Relaxed structures: Pt(111) on WO3(001) (monoclinic tungsten trioxide structure)

The metal film is strained to fit the substrate, and the learned potential PET-MAD placed it. DFT then relaxed the substrate's upper half and the film's two nearest planes, with the rest of the film rigid.

The substrate's slab alone (96 O and 32 W atoms), relaxed in r2SCAN+rVV10:
128
Lattice="7.2767 7.4324 0 -7.2767 7.4324 0 0 0 35.4104" pbc="T T F"
O 2.495 3.862 5.516
O -1.732 7.724 5.5
O 5.544 7.724 5.5
O 2.495 11.294 5.516
O 0.349 3.53 7.195
W 2.249 3.606 7.164
O -6.833 7.631 7.166
W -1.467 7.596 7.158
O 0.443 7.631 7.166
W 5.81 7.596 7.158
O 0.349 10.962 7.195
W 2.249 11.039 7.164
O -1.263 5.604 7.262
O -4.841 9.203 7.266
O 2.436 9.203 7.266
O -1.263 13.036 7.262
O -1.581 1.956 7.661
O -5.284 5.554 7.687
O 1.993 5.554 7.687
O -3.275 7.247 7.718
O 4.001 7.247 7.718
O -1.582 9.389 7.661
O -3.218 3.915 7.767
O -3.219 11.347 7.767
W -1.361 3.893 7.898
W -5.13 7.356 7.901
W 2.147 7.356 7.901
W -1.361 11.325 7.898
O 1.942 3.378 9.484
O -1.122 7.292 9.467
O 6.154 7.292 9.467
O 1.942 10.81 9.484
O -1.061 4.09 9.584
O -5.382 7.621 9.588
O 1.895 7.621 9.588
O -1.061 11.522 9.584
O -1.064 1.935 11.239
O -3.168 3.466 11.165
W 2.243 3.537 11.184
O -4.784 5.518 11.187
O 2.492 5.518 11.187
W -1.348 7.587 11.164
W 5.929 7.587 11.164
O -3.206 7.716 11.188
O 4.07 7.716 11.188
O -1.064 9.367 11.239
O -3.168 10.898 11.165
W 2.243 10.969 11.184
O -1.672 5.664 11.728
W -4.99 7.246 11.736
W 2.287 7.247 11.736
O -5.231 9.245 11.741
O 2.046 9.245 11.741
O -1.672 13.096 11.728
W -1.389 3.876 11.767
O 0.48 4.001 11.773
O -6.862 7.172 11.783
O 0.415 7.172 11.783
W -1.389 11.308 11.767
O 0.48 11.433 11.773
O -1.644 3.509 13.427
O -4.668 7.055 13.41
O 2.609 7.055 13.41
O -1.644 10.941 13.427
O 2.61 3.924 13.506
O -1.642 7.81 13.523
O 5.634 7.81 13.523
O 2.61 11.356 13.506
O -6.72 7.692 15.14
O 0.556 7.693 15.14
O 0.489 3.425 15.159
W 2.355 3.558 15.166
O -1.075 5.612 15.191
W -1.311 7.61 15.194
W 5.966 7.61 15.194
O -4.633 9.202 15.209
O 2.644 9.201 15.207
O 0.489 10.857 15.16
W 2.355 10.99 15.166
O -1.075 13.044 15.191
O -5.246 5.499 15.688
O 2.029 5.5 15.687
O -3.1 7.143 15.747
O 4.176 7.143 15.746
O -1.524 9.338 15.749
O -1.523 1.905 15.751
W -1.276 3.885 15.752
O -3.139 3.965 15.769
W -4.954 7.278 15.767
W 2.322 7.278 15.766
W -1.276 11.318 15.751
O -3.14 11.398 15.769
O 2.034 3.369 17.348
O -0.912 7.218 17.336
O 6.364 7.215 17.337
O 2.036 10.795 17.347
O -0.969 4.037 17.452
O -5.192 7.576 17.461
O 2.086 7.575 17.461
O -0.97 11.47 17.451
W 2.347 3.587 19.029
W -1.181 7.476 19.021
W 6.095 7.475 19.021
W 2.347 11.019 19.028
O -1.024 1.836 19.248
O -3.08 3.48 19.17
O -4.735 5.469 19.236
O 2.546 5.467 19.244
O -3.033 7.567 19.177
O 4.244 7.57 19.177
O -3.078 10.906 19.166
O -1.021 9.269 19.252
O -1.46 5.624 19.668
O -5.031 9.253 19.671
O 2.246 9.254 19.673
O -1.463 13.056 19.669
W -1.27 3.796 19.779
O 0.626 3.85 19.758
O -6.753 7.194 19.769
O 0.527 7.192 19.764
W -4.855 7.322 19.763
W 2.423 7.323 19.765
W -1.27 11.227 19.778
O 0.625 11.286 19.752
O -1.531 3.543 21.426
O -4.552 7.145 21.41
O 2.713 7.149 21.414
O -1.525 10.975 21.425

The substrate's slab alone (96 O and 32 W atoms), relaxed in r2SCAN+rVV10:
128
Lattice="7.2767 7.4324 0 -7.2767 7.4324 0 0 0 35.4104" pbc="T T F"
O 2.495 3.862 5.516
O -1.732 7.724 5.5
O 5.544 7.724 5.5
O 2.495 11.294 5.516
O 0.349 3.53 7.195
W 2.249 3.606 7.164
O -6.833 7.631 7.166
W -1.467 7.596 7.158
O 0.443 7.631 7.166
W 5.81 7.596 7.158
O 0.349 10.962 7.195
W 2.249 11.039 7.164
O -1.263 5.604 7.262
O -4.841 9.203 7.266
O 2.436 9.203 7.266
O -1.263 13.036 7.262
O -1.581 1.956 7.661
O -5.284 5.554 7.687
O 1.993 5.554 7.687
O -3.275 7.247 7.718
O 4.001 7.247 7.718
O -1.582 9.389 7.661
O -3.218 3.915 7.767
O -3.219 11.347 7.767
W -1.361 3.893 7.898
W -5.13 7.356 7.901
W 2.147 7.356 7.901
W -1.361 11.325 7.898
O 1.942 3.378 9.484
O -1.122 7.292 9.467
O 6.154 7.292 9.467
O 1.942 10.81 9.484
O -1.061 4.09 9.584
O -5.382 7.621 9.588
O 1.895 7.621 9.588
O -1.061 11.522 9.584
O -1.064 1.935 11.239
O -3.168 3.466 11.165
W 2.243 3.537 11.184
O -4.784 5.518 11.187
O 2.492 5.518 11.187
W -1.348 7.587 11.164
W 5.929 7.587 11.164
O -3.206 7.716 11.188
O 4.07 7.716 11.188
O -1.064 9.367 11.239
O -3.168 10.898 11.165
W 2.243 10.969 11.184
O -1.672 5.664 11.728
W -4.99 7.246 11.736
W 2.287 7.247 11.736
O -5.231 9.245 11.741
O 2.046 9.245 11.741
O -1.672 13.096 11.728
W -1.389 3.876 11.767
O 0.48 4.001 11.773
O -6.862 7.172 11.783
O 0.415 7.172 11.783
W -1.389 11.308 11.767
O 0.48 11.433 11.773
O -1.644 3.509 13.427
O -4.668 7.055 13.41
O 2.609 7.055 13.41
O -1.644 10.941 13.427
O 2.61 3.924 13.506
O -1.642 7.81 13.523
O 5.634 7.81 13.523
O 2.61 11.356 13.506
O 0.488 3.432 15.16
W 2.36 3.556 15.167
O -1.079 5.62 15.189
W -1.319 7.62 15.197
W 5.958 7.62 15.197
O -6.724 7.692 15.15
O 0.552 7.692 15.15
O -4.637 9.2 15.204
O 2.639 9.2 15.204
O 0.488 10.864 15.16
W 2.36 10.988 15.167
O -1.079 13.052 15.189
O -1.524 1.914 15.747
W -1.272 3.897 15.747
O -5.244 5.497 15.695
O 2.032 5.497 15.695
O -3.103 7.148 15.744
O 4.174 7.148 15.744
O -1.524 9.347 15.747
W -1.272 11.329 15.747
O -3.14 3.966 15.768
W -4.961 7.276 15.769
W 2.316 7.276 15.769
O -3.14 11.398 15.768
O 2.029 3.342 17.349
O -0.926 7.241 17.345
O 6.35 7.241 17.345
O 2.029 10.774 17.349
O -0.972 4.06 17.448
O -0.972 11.492 17.448
O -5.185 7.573 17.466
O 2.091 7.573 17.466
W 2.331 3.537 19.035
W -1.175 7.514 19.031
W 6.101 7.514 19.031
W 2.331 10.969 19.035
O -1.021 1.882 19.237
O -3.087 3.521 19.162
O -3.031 7.621 19.218
O 4.246 7.621 19.218
O -1.021 9.314 19.237
O -3.087 10.953 19.162
O -4.724 5.477 19.276
O 2.552 5.477 19.276
O 0.621 3.906 19.738
O -1.466 5.665 19.672
O -5.043 9.262 19.67
O 2.234 9.262 19.67
O 0.621 11.338 19.738
O -1.466 13.097 19.672
W -1.279 3.833 19.767
O -6.749 7.236 19.767
O 0.527 7.236 19.767
W -4.838 7.266 19.776
W 2.439 7.266 19.776
W -1.279 11.265 19.767
O -1.527 3.564 21.413
O -4.573 7.142 21.435
O 2.704 7.142 21.435
O -1.527 10.996 21.413

The strained film alone (60 Pt atoms), relaxed in r2SCAN+rVV10:
60
Lattice="7.2767 7.4324 0 -7.2767 7.4324 0 0 0 35.4104" pbc="T T F"
Pt -0.727 1.31 23.874
Pt -2.183 3.788 23.874
Pt 0.728 3.788 23.874
Pt 3.639 3.788 23.874
Pt -3.638 6.265 23.874
Pt -0.727 6.265 23.874
Pt 2.183 6.265 23.874
Pt 5.094 6.265 23.874
Pt -5.093 8.743 23.874
Pt -2.183 8.743 23.874
Pt 0.728 8.743 23.874
Pt 3.639 8.743 23.874
Pt -0.727 11.22 23.874
Pt 2.183 11.22 23.874
Pt 0.728 13.698 23.874
Pt 0.729 2.113 26.036
Pt -3.636 4.59 26.036
Pt -0.726 4.59 26.036
Pt 2.185 4.59 26.036
Pt -5.092 7.067 26.036
Pt -2.181 7.067 26.036
Pt 0.73 7.067 26.036
Pt 3.64 7.067 26.036
Pt 6.551 7.067 26.036
Pt -3.636 9.545 26.036
Pt -0.726 9.545 26.036
Pt 2.185 9.545 26.036
Pt 5.095 9.545 26.036
Pt -2.181 12.022 26.036
Pt 0.73 12.022 26.036
Pt -0.724 2.919 28.144
Pt 2.187 2.919 28.144
Pt -5.09 5.396 28.144
Pt -2.179 5.396 28.144
Pt 0.731 5.396 28.144
Pt 3.642 5.396 28.144
Pt -6.545 7.874 28.144
Pt -3.635 7.874 28.144
Pt -0.724 7.874 28.144
Pt 2.187 7.874 28.144
Pt 5.097 7.874 28.144
Pt -2.179 10.351 28.144
Pt 0.731 10.351 28.144
Pt 3.642 10.351 28.144
Pt -0.724 12.828 28.144
Pt -0.724 1.267 30.411
Pt -2.179 3.744 30.411
Pt 0.731 3.744 30.411
Pt 3.642 3.744 30.411
Pt -3.635 6.222 30.411
Pt -0.724 6.222 30.411
Pt 2.187 6.222 30.411
Pt 5.097 6.222 30.411
Pt -5.09 8.699 30.411
Pt -2.179 8.699 30.411
Pt 0.731 8.699 30.411
Pt 3.642 8.699 30.411
Pt -0.724 11.177 30.411
Pt 2.187 11.177 30.411
Pt 0.731 13.654 30.411
